Relaxed surfaces of Ag8Al (I4/mmm)

Miller indices refer to the conventional cell with roughly a = 8.7 Å, c = 4.2 Å. A slab's termination, or an adsorbate's site, needn't be the most stable one. Unless it was free, the lattice is the bulk crystal's, which may come from another functional.

A (301) slab (32 Ag and 4 Al atoms), relaxed in RPBE:
36
Lattice="8.8465 0 0 4.4233 7.7033 0 0 0 21.6917" pbc="T T F"
Ag 2.976 1.76 7.192
Ag 5.871 1.76 7.192
Ag 7.317 4.264 7.2
Ag 10.376 4.264 7.2
Ag 5.857 6.787 7.198
Ag 8.847 6.831 7.206
Ag 11.836 6.787 7.198
Ag 8.847 1.653 7.316
Al 4.423 4.261 7.338
Ag 2.9 0.014 9.594
Ag 5.947 0.014 9.594
Ag 8.847 5.117 9.609
Ag 4.423 2.593 9.671
Ag 7.388 2.575 9.686
Ag 10.305 2.575 9.686
Ag 2.985 5.162 9.669
Ag 5.862 5.162 9.669
Al 4.423 7.681 9.678
Ag 4.423 0.85 12.021
Ag 1.458 0.867 12.005
Ag 7.388 0.867 12.005
Al 8.847 3.464 12.014
Ag 7.408 5.983 12.023
Ag 10.285 5.983 12.023
Ag 2.9 3.429 12.098
Ag 5.947 3.429 12.098
Ag 4.423 6.029 12.082
Ag 8.847 1.79 14.375
Al 8.847 6.884 14.354
Ag 2.976 1.682 14.5
Ag 5.871 1.682 14.5
Ag 4.423 4.315 14.486
Ag 7.413 4.358 14.494
Ag 10.28 4.358 14.494
Ag 5.953 6.881 14.492
Ag 11.74 6.881 14.492

A (301) slab with H added as an adsorbate (32 Ag, 4 Al and 1 H atoms), relaxed in RPBE with the first 18 atoms held:
37
Lattice="8.8465 0 0 4.4233 7.7033 0 0 0 21.6917" pbc="T T F"
Ag 2.976 1.76 5.942
Ag 5.871 1.76 5.942
Ag 7.317 4.264 5.95
Ag 10.376 4.264 5.95
Ag 5.857 6.787 5.948
Ag 11.836 6.787 5.948
Ag 8.847 6.831 5.956
Ag 8.847 1.653 6.066
Al 4.423 4.261 6.088
Ag 2.9 0.014 8.344
Ag 5.947 0.014 8.344
Ag 4.423 2.593 8.421
Ag 7.388 2.575 8.436
Ag 10.305 2.575 8.436
Ag 8.847 5.117 8.359
Ag 2.985 5.162 8.419
Ag 5.862 5.162 8.419
Al 4.423 7.681 8.428
Al 8.847 3.425 10.72
Ag 4.423 0.837 10.779
Ag 1.462 0.873 10.768
Ag 7.385 0.873 10.768
Ag 4.423 6.015 10.797
Ag 7.412 5.981 10.801
Ag 10.281 5.981 10.801
Ag 2.888 3.42 10.874
Ag 5.959 3.42 10.874
Ag 8.847 1.799 13.125
Al 8.847 6.803 13.099
Ag 4.423 4.318 13.217
Ag 5.912 6.878 13.212
Ag 11.781 6.878 13.212
Ag 2.949 1.719 13.287
Ag 5.898 1.719 13.287
Ag 7.411 4.365 13.293
Ag 10.282 4.365 13.293
H 4.423 0.517 14.162

A (301) slab with H added as an adsorbate (32 Ag, 4 Al and 1 H atoms), relaxed in RPBE with the first 18 atoms held:
37
Lattice="8.8465 0 0 4.4233 7.7033 0 0 0 21.6917" pbc="T T F"
Ag 2.976 1.76 5.942
Ag 5.871 1.76 5.942
Ag 7.317 4.264 5.95
Ag 10.376 4.264 5.95
Ag 5.857 6.787 5.948
Ag 11.836 6.787 5.948
Ag 8.847 6.831 5.956
Ag 8.847 1.653 6.066
Al 4.423 4.261 6.088
Ag 2.9 0.014 8.344
Ag 5.947 0.014 8.344
Ag 4.423 2.593 8.421
Ag 7.388 2.575 8.436
Ag 10.305 2.575 8.436
Ag 8.847 5.117 8.359
Ag 2.985 5.162 8.419
Ag 5.862 5.162 8.419
Al 4.423 7.681 8.428
Ag 1.438 0.858 10.733
Al 8.842 3.406 10.733
Ag 4.426 0.822 10.804
Ag 7.377 0.847 10.755
Ag 2.907 3.419 10.832
Ag 7.399 5.952 10.782
Ag 10.276 5.965 10.801
Ag 5.959 3.403 10.889
Ag 4.415 6.015 10.851
Ag 8.835 1.766 13.111
Al 8.787 6.835 13.095
Ag 2.936 1.695 13.213
Ag 4.421 4.302 13.231
Ag 10.28 4.298 13.207
Ag 5.881 1.708 13.298
Ag 7.415 4.352 13.29
Ag 5.95 6.875 13.264
Ag 11.789 6.862 13.269
H 9.969 7.563 14.177

A (301) slab with H added as an adsorbate (32 Ag, 4 Al and 1 H atoms), relaxed in RPBE with the first 18 atoms held:
37
Lattice="8.8465 0 0 4.4233 7.7033 0 0 0 21.6917" pbc="T T F"
Ag 2.976 1.76 5.942
Ag 5.871 1.76 5.942
Ag 7.317 4.264 5.95
Ag 10.376 4.264 5.95
Ag 5.857 6.787 5.948
Ag 11.836 6.787 5.948
Ag 8.847 6.831 5.956
Ag 8.847 1.653 6.066
Al 4.423 4.261 6.088
Ag 2.9 0.014 8.344
Ag 5.947 0.014 8.344
Ag 4.423 2.593 8.421
Ag 7.388 2.575 8.436
Ag 10.305 2.575 8.436
Ag 8.847 5.117 8.359
Ag 2.985 5.162 8.419
Ag 5.862 5.162 8.419
Al 4.423 7.681 8.428
Ag 1.453 0.861 10.744
Ag 7.394 0.861 10.744
Ag 4.423 0.819 10.768
Al 8.847 3.396 10.829
Ag 4.423 6.022 10.821
Ag 7.401 5.962 10.807
Ag 10.292 5.962 10.807
Ag 2.898 3.419 10.855
Ag 5.948 3.419 10.855
Al 8.847 6.852 13.087
Ag 2.995 1.666 13.244
Ag 5.851 1.666 13.244
Ag 8.847 1.736 13.182
Ag 4.423 4.28 13.222
Ag 7.416 4.31 13.256
Ag 10.277 4.31 13.256
Ag 5.992 6.846 13.339
Ag 11.701 6.846 13.339
H 4.423 7.69 14.076

A (301) slab with H added as an adsorbate (32 Ag, 4 Al and 1 H atoms), relaxed in RPBE with the first 18 atoms held:
37
Lattice="8.8465 0 0 4.4233 7.7033 0 0 0 21.6917" pbc="T T F"
Ag 2.976 1.76 5.942
Ag 5.871 1.76 5.942
Ag 7.317 4.264 5.95
Ag 10.376 4.264 5.95
Ag 5.857 6.787 5.948
Ag 11.836 6.787 5.948
Ag 8.847 6.831 5.956
Ag 8.847 1.653 6.066
Al 4.423 4.261 6.088
Ag 2.9 0.014 8.344
Ag 5.947 0.014 8.344
Ag 4.423 2.593 8.421
Ag 7.388 2.575 8.436
Ag 10.305 2.575 8.436
Ag 8.847 5.117 8.359
Ag 2.985 5.162 8.419
Ag 5.862 5.162 8.419
Al 4.423 7.681 8.428
Ag 1.466 0.894 10.781
Ag 4.423 0.855 10.787
Ag 7.381 0.894 10.781
Ag 2.906 3.434 10.848
Ag 5.94 3.434 10.848
Al 8.847 3.459 10.753
Ag 7.411 5.977 10.76
Ag 10.282 5.977 10.76
Ag 4.423 6.022 10.868
Ag 8.847 1.807 13.131
Al 8.847 6.904 13.056
Ag 7.422 4.394 13.221
Ag 10.271 4.394 13.221
Ag 5.961 6.93 13.234
Ag 11.732 6.93 13.234
Ag 4.423 4.367 13.314
Ag 2.982 1.714 13.373
Ag 5.865 1.714 13.373
H 4.423 2.684 14.253

A (301) slab with S added as an adsorbate (32 Ag, 4 Al and 1 S atoms), relaxed in RPBE with the first 18 atoms held:
37
Lattice="8.8465 0 0 4.4233 7.7033 0 0 0 21.6917" pbc="T T F"
Ag 2.976 1.76 5.942
Ag 5.871 1.76 5.942
Ag 7.317 4.264 5.95
Ag 10.376 4.264 5.95
Ag 5.857 6.787 5.948
Ag 11.836 6.787 5.948
Ag 8.847 6.831 5.956
Ag 8.847 1.653 6.066
Al 4.423 4.261 6.088
Ag 2.9 0.014 8.344
Ag 5.947 0.014 8.344
Ag 4.423 2.593 8.421
Ag 7.388 2.575 8.436
Ag 10.305 2.575 8.436
Ag 8.847 5.117 8.359
Ag 2.985 5.162 8.419
Ag 5.862 5.162 8.419
Al 4.423 7.681 8.428
Ag 1.449 0.849 10.736
Ag 7.398 0.849 10.736
Ag 4.423 0.845 10.764
Al 8.847 3.449 10.789
Ag 4.423 6.002 10.819
Ag 7.424 5.962 10.84
Ag 10.269 5.962 10.84
Ag 2.863 3.43 10.864
Ag 5.983 3.43 10.864
Ag 8.847 1.719 13.111
Al 8.847 7.029 13.089
Ag 2.966 1.671 13.234
Ag 5.881 1.671 13.234
Ag 4.423 4.282 13.196
Ag 5.898 6.872 13.214
Ag 11.795 6.872 13.214
Ag 7.338 4.236 13.31
Ag 10.355 4.236 13.31
S 8.847 5.651 14.844

A (301) slab with S added as an adsorbate (32 Ag, 4 Al and 1 S atoms), relaxed in RPBE with the first 18 atoms held:
37
Lattice="8.8465 0 0 4.4233 7.7033 0 0 0 21.6917" pbc="T T F"
Ag 2.976 1.76 5.942
Ag 5.871 1.76 5.942
Ag 7.317 4.264 5.95
Ag 10.376 4.264 5.95
Ag 5.857 6.787 5.948
Ag 11.836 6.787 5.948
Ag 8.847 6.831 5.956
Ag 8.847 1.653 6.066
Al 4.423 4.261 6.088
Ag 2.9 0.014 8.344
Ag 5.947 0.014 8.344
Ag 4.423 2.593 8.421
Ag 7.388 2.575 8.436
Ag 10.305 2.575 8.436
Ag 8.847 5.117 8.359
Ag 2.985 5.162 8.419
Ag 5.862 5.162 8.419
Al 4.423 7.681 8.428
Ag 1.441 0.858 10.71
Ag 4.439 0.832 10.787
Ag 7.392 0.838 10.755
Ag 2.888 3.432 10.85
Ag 5.949 3.421 10.825
Al 8.89 3.458 10.784
Ag 7.43 5.944 10.795
Ag 4.405 6.013 10.837
Ag 10.283 5.977 10.835
Ag 8.847 1.74 13.103
Al 8.661 7.005 13.082
Ag 2.951 1.698 13.225
Ag 5.892 1.714 13.206
Ag 4.455 4.286 13.202
Ag 7.386 4.284 13.206
Ag 5.916 6.878 13.206
Ag 10.311 4.226 13.272
Ag 11.837 6.885 13.3
S 9.822 6.216 14.812

A (301) slab with O added as an adsorbate (32 Ag, 4 Al and 1 O atoms), relaxed in RPBE with the first 18 atoms held:
37
Lattice="8.8465 0 0 4.4233 7.7033 0 0 0 21.6917" pbc="T T F"
Ag 2.976 1.76 5.942
Ag 5.871 1.76 5.942
Ag 7.317 4.264 5.95
Ag 10.376 4.264 5.95
Ag 5.857 6.787 5.948
Ag 11.836 6.787 5.948
Ag 8.847 6.831 5.956
Ag 8.847 1.653 6.066
Al 4.423 4.261 6.088
Ag 2.9 0.014 8.344
Ag 5.947 0.014 8.344
Ag 4.423 2.593 8.421
Ag 7.388 2.575 8.436
Ag 10.305 2.575 8.436
Ag 8.847 5.117 8.359
Ag 2.985 5.162 8.419
Ag 5.862 5.162 8.419
Al 4.423 7.681 8.428
Ag 1.444 0.875 10.74
Ag 4.429 0.831 10.822
Ag 7.38 0.861 10.774
Ag 2.915 3.431 10.828
Al 8.852 3.438 10.755
Ag 4.416 6.031 10.831
Ag 7.418 5.972 10.773
Ag 10.283 5.981 10.824
Ag 5.96 3.412 10.862
Ag 8.857 1.774 13.129
Al 8.677 6.808 13.146
Ag 2.927 1.715 13.206
Ag 4.436 4.31 13.205
Ag 7.414 4.331 13.241
Ag 10.297 4.276 13.195
Ag 5.937 6.881 13.233
Ag 5.901 1.802 13.317
Ag 11.877 6.84 13.291
O 9.865 7.447 14.221

A (301) slab with O added as an adsorbate (32 Ag, 4 Al and 1 O atoms), relaxed in RPBE with the first 18 atoms held:
37
Lattice="8.8465 0 0 4.4233 7.7033 0 0 0 21.6917" pbc="T T F"
Ag 2.976 1.76 5.942
Ag 5.871 1.76 5.942
Ag 7.317 4.264 5.95
Ag 10.376 4.264 5.95
Ag 5.857 6.787 5.948
Ag 11.836 6.787 5.948
Ag 8.847 6.831 5.956
Ag 8.847 1.653 6.066
Al 4.423 4.261 6.088
Ag 2.9 0.014 8.344
Ag 5.947 0.014 8.344
Ag 4.423 2.593 8.421
Ag 7.388 2.575 8.436
Ag 10.305 2.575 8.436
Ag 8.847 5.117 8.359
Ag 2.985 5.162 8.419
Ag 5.862 5.162 8.419
Al 4.423 7.681 8.428
Al 8.847 3.434 10.707
Ag 1.469 0.88 10.766
Ag 4.423 0.85 10.821
Ag 7.378 0.88 10.766
Ag 4.423 6.023 10.791
Ag 7.414 5.994 10.809
Ag 10.279 5.994 10.809
Ag 2.898 3.414 10.863
Ag 5.948 3.414 10.863
Ag 8.847 1.791 13.113
Ag 4.423 4.33 13.204
Al 8.847 6.648 13.154
Ag 5.886 6.869 13.192
Ag 11.807 6.869 13.192
Ag 2.893 1.773 13.332
Ag 5.954 1.773 13.332
Ag 7.396 4.319 13.25
Ag 10.298 4.319 13.25
O 4.423 0.286 14.233

A (301) slab with O2H added as an adsorbate (32 Ag, 4 Al, 1 H and 2 O atoms), relaxed in RPBE with the first 18 atoms held:
39
Lattice="8.8465 0 0 4.4233 7.7033 0 0 0 21.6917" pbc="T T F"
Ag 2.976 1.76 5.942
Ag 5.871 1.76 5.942
Ag 7.317 4.264 5.95
Ag 10.376 4.264 5.95
Ag 5.857 6.787 5.948
Ag 11.836 6.787 5.948
Ag 8.847 6.831 5.956
Ag 8.847 1.653 6.066
Al 4.423 4.261 6.088
Ag 2.9 0.014 8.344
Ag 5.947 0.014 8.344
Ag 4.423 2.593 8.421
Ag 7.388 2.575 8.436
Ag 10.305 2.575 8.436
Ag 8.847 5.117 8.359
Ag 2.985 5.162 8.419
Ag 5.862 5.162 8.419
Al 4.423 7.681 8.428
Ag 1.442 0.859 10.738
Ag 7.398 0.865 10.731
Ag 4.418 0.841 10.777
Ag 2.919 3.418 10.809
Ag 5.941 3.423 10.831
Al 8.833 3.425 10.763
Ag 4.424 6.014 10.803
Ag 10.275 5.956 10.812
Ag 7.436 5.968 10.874
Ag 8.847 1.723 13.144
Ag 2.957 1.683 13.21
Ag 7.364 4.206 13.214
Ag 10.312 4.237 13.159
Ag 4.413 4.297 13.21
Ag 5.86 6.865 13.187
Ag 11.758 6.861 13.217
Al 8.96 7.036 13.155
Ag 5.877 1.683 13.267
O 8.322 6.23 14.663
O 9.24 6.488 15.844
H 8.557 6.714 16.505

A (301) slab (32 Ag and 4 Al atoms), relaxed in r2SCAN:
36
Lattice="8.639 0 0 4.3195 7.5216 0 0 0 21.5123" pbc="T T F"
Ag 2.902 1.708 7.205
Ag 5.737 1.708 7.205
Ag 7.157 4.164 7.213
Ag 10.121 4.164 7.213
Ag 5.725 6.64 7.219
Ag 11.553 6.64 7.219
Ag 8.639 6.672 7.219
Ag 8.639 1.626 7.307
Al 4.319 4.163 7.281
Ag 2.844 0.013 9.542
Ag 5.795 0.013 9.542
Ag 4.319 2.53 9.603
Ag 7.214 2.515 9.621
Ag 10.064 2.515 9.621
Ag 2.91 5.034 9.604
Ag 5.729 5.034 9.604
Ag 8.639 5.001 9.552
Al 4.319 7.497 9.611
Ag 1.425 0.846 11.891
Ag 4.319 0.831 11.909
Ag 7.214 0.846 11.891
Al 8.639 3.386 11.901
Ag 7.23 5.848 11.909
Ag 10.048 5.848 11.909
Ag 2.844 3.348 11.97
Ag 5.795 3.348 11.97
Ag 4.319 5.882 11.96
Ag 8.639 1.735 14.205
Al 8.639 6.72 14.231
Ag 2.902 1.653 14.308
Ag 5.737 1.653 14.308
Ag 4.319 4.21 14.293
Ag 7.234 4.243 14.293
Ag 10.044 4.243 14.293
Ag 5.802 6.718 14.3
Ag 11.476 6.718 14.3

A (301) slab with H2O added as an adsorbate (32 Ag, 4 Al, 2 H and 1 O atoms), relaxed in r2SCAN with the first 18 atoms held:
39
Lattice="8.639 0 0 4.3195 7.5216 0 0 0 21.5123" pbc="T T F"
Ag 2.902 1.708 5.955
Ag 5.737 1.708 5.955
Al 4.319 4.163 6.031
Ag 7.157 4.164 5.963
Ag 10.121 4.164 5.963
Ag 5.725 6.64 5.969
Ag 11.553 6.64 5.969
Ag 8.639 6.672 5.969
Ag 8.639 1.626 6.057
Ag 2.844 0.013 8.292
Ag 5.795 0.013 8.292
Ag 8.639 5.001 8.302
Ag 4.319 2.53 8.353
Ag 7.214 2.515 8.371
Ag 10.064 2.515 8.371
Ag 2.91 5.034 8.354
Ag 5.729 5.034 8.354
Al 4.319 7.497 8.361
Ag 1.42 0.855 10.644
Ag 7.223 0.853 10.633
Al 8.64 3.356 10.634
Ag 4.322 0.822 10.687
Ag 2.853 3.348 10.719
Ag 5.795 3.347 10.729
Ag 7.233 5.841 10.675
Ag 10.038 5.841 10.679
Ag 4.322 5.884 10.698
Ag 8.634 1.732 12.972
Ag 4.32 4.217 13.048
Ag 7.245 4.244 13.041
Ag 10.049 4.223 13.024
Ag 11.495 6.722 13.029
Ag 5.737 1.642 13.07
Ag 2.906 1.653 13.072
Ag 5.794 6.72 13.051
Al 8.604 6.747 13.186
O 8.794 6.595 15.234
H 8.915 5.653 15.445
H 9.616 7.044 15.495

A (301) slab with H2O added as an adsorbate (32 Ag, 4 Al, 2 H and 1 O atoms), relaxed in r2SCAN with the first 18 atoms held:
39
Lattice="8.639 0 0 4.3195 7.5216 0 0 0 21.5123" pbc="T T F"
Ag 2.902 1.708 5.955
Ag 5.737 1.708 5.955
Al 4.319 4.163 6.031
Ag 7.157 4.164 5.963
Ag 10.121 4.164 5.963
Ag 5.725 6.64 5.969
Ag 11.553 6.64 5.969
Ag 8.639 6.672 5.969
Ag 8.639 1.626 6.057
Ag 2.844 0.013 8.292
Ag 5.795 0.013 8.292
Ag 8.639 5.001 8.302
Ag 4.319 2.53 8.353
Ag 7.214 2.515 8.371
Ag 10.064 2.515 8.371
Ag 2.91 5.034 8.354
Ag 5.729 5.034 8.354
Al 4.319 7.497 8.361
Ag 1.418 0.844 10.636
Ag 7.221 0.844 10.636
Al 8.639 3.359 10.648
Ag 4.319 0.817 10.669
Ag 2.849 3.347 10.748
Ag 5.79 3.347 10.748
Ag 7.235 5.835 10.667
Ag 10.043 5.835 10.667
Ag 4.319 5.866 10.738
Ag 8.639 1.726 12.965
Ag 7.245 4.238 13.05
Ag 10.033 4.238 13.05
Al 8.639 6.722 13.011
Ag 2.899 1.629 13.061
Ag 5.74 1.629 13.061
Ag 4.319 4.209 13.099
Ag 5.804 6.72 13.058
Ag 11.474 6.72 13.058
O 4.319 3.786 15.63
H 3.558 3.2 15.719
H 5.081 3.2 15.719

A (301) slab with NH3 added as an adsorbate (32 Ag, 4 Al, 3 H and 1 N atoms), relaxed in r2SCAN with the first 18 atoms held:
40
Lattice="8.639 0 0 4.3195 7.5216 0 0 0 21.5123" pbc="T T F"
Ag 2.902 1.708 5.955
Ag 5.737 1.708 5.955
Al 4.319 4.163 6.031
Ag 7.157 4.164 5.963
Ag 10.121 4.164 5.963
Ag 5.725 6.64 5.969
Ag 11.553 6.64 5.969
Ag 8.639 6.672 5.969
Ag 8.639 1.626 6.057
Ag 2.844 0.013 8.292
Ag 5.795 0.013 8.292
Ag 8.639 5.001 8.302
Ag 4.319 2.53 8.353
Ag 7.214 2.515 8.371
Ag 10.064 2.515 8.371
Ag 2.91 5.034 8.354
Ag 5.729 5.034 8.354
Al 4.319 7.497 8.361
Ag 1.417 0.85 10.634
Ag 7.222 0.85 10.634
Al 8.639 3.352 10.633
Ag 4.319 0.819 10.69
Ag 2.851 3.346 10.721
Ag 5.788 3.346 10.721
Ag 7.237 5.84 10.678
Ag 10.041 5.84 10.678
Ag 4.319 5.879 10.696
Ag 8.639 1.728 12.967
Ag 7.235 4.232 13.027
Ag 10.043 4.232 13.027
Ag 5.792 6.718 13.037
Ag 11.486 6.718 13.037
Ag 2.901 1.648 13.064
Ag 5.738 1.648 13.064
Ag 4.319 4.214 13.055
Al 8.639 6.742 13.237
N 8.639 6.659 15.321
H 4.319 0.072 15.723
H 7.815 6.162 15.653
H 9.463 6.162 15.653

A (301) slab with NH3 added as an adsorbate (32 Ag, 4 Al, 3 H and 1 N atoms), relaxed in r2SCAN with the first 18 atoms held:
40
Lattice="8.639 0 0 4.3195 7.5216 0 0 0 21.5123" pbc="T T F"
Ag 2.902 1.708 5.955
Ag 5.737 1.708 5.955
Al 4.319 4.163 6.031
Ag 7.157 4.164 5.963
Ag 10.121 4.164 5.963
Ag 5.725 6.64 5.969
Ag 11.553 6.64 5.969
Ag 8.639 6.672 5.969
Ag 8.639 1.626 6.057
Ag 2.844 0.013 8.292
Ag 5.795 0.013 8.292
Ag 8.639 5.001 8.302
Ag 4.319 2.53 8.353
Ag 7.214 2.515 8.371
Ag 10.064 2.515 8.371
Ag 2.91 5.034 8.354
Ag 5.729 5.034 8.354
Al 4.319 7.497 8.361
Ag 1.423 0.843 10.622
Ag 7.211 0.844 10.64
Ag 4.307 0.825 10.655
Ag 2.837 3.34 10.711
Al 8.611 3.366 10.699
Ag 7.243 5.812 10.717
Ag 10.049 5.847 10.656
Ag 4.317 5.883 10.709
Ag 5.805 3.352 10.753
Ag 8.642 1.706 12.943
Ag 4.278 4.216 13.025
Ag 10.036 4.243 13.02
Ag 5.782 6.733 13.045
Al 8.651 6.767 12.965
Ag 5.716 1.623 13.053
Ag 2.891 1.658 13.081
Ag 11.479 6.718 13.086
Ag 7.211 4.22 13.152
N 7.024 4.065 15.55
H 7.007 3.098 15.853
H 6.187 4.522 15.893
H 7.828 4.517 15.969
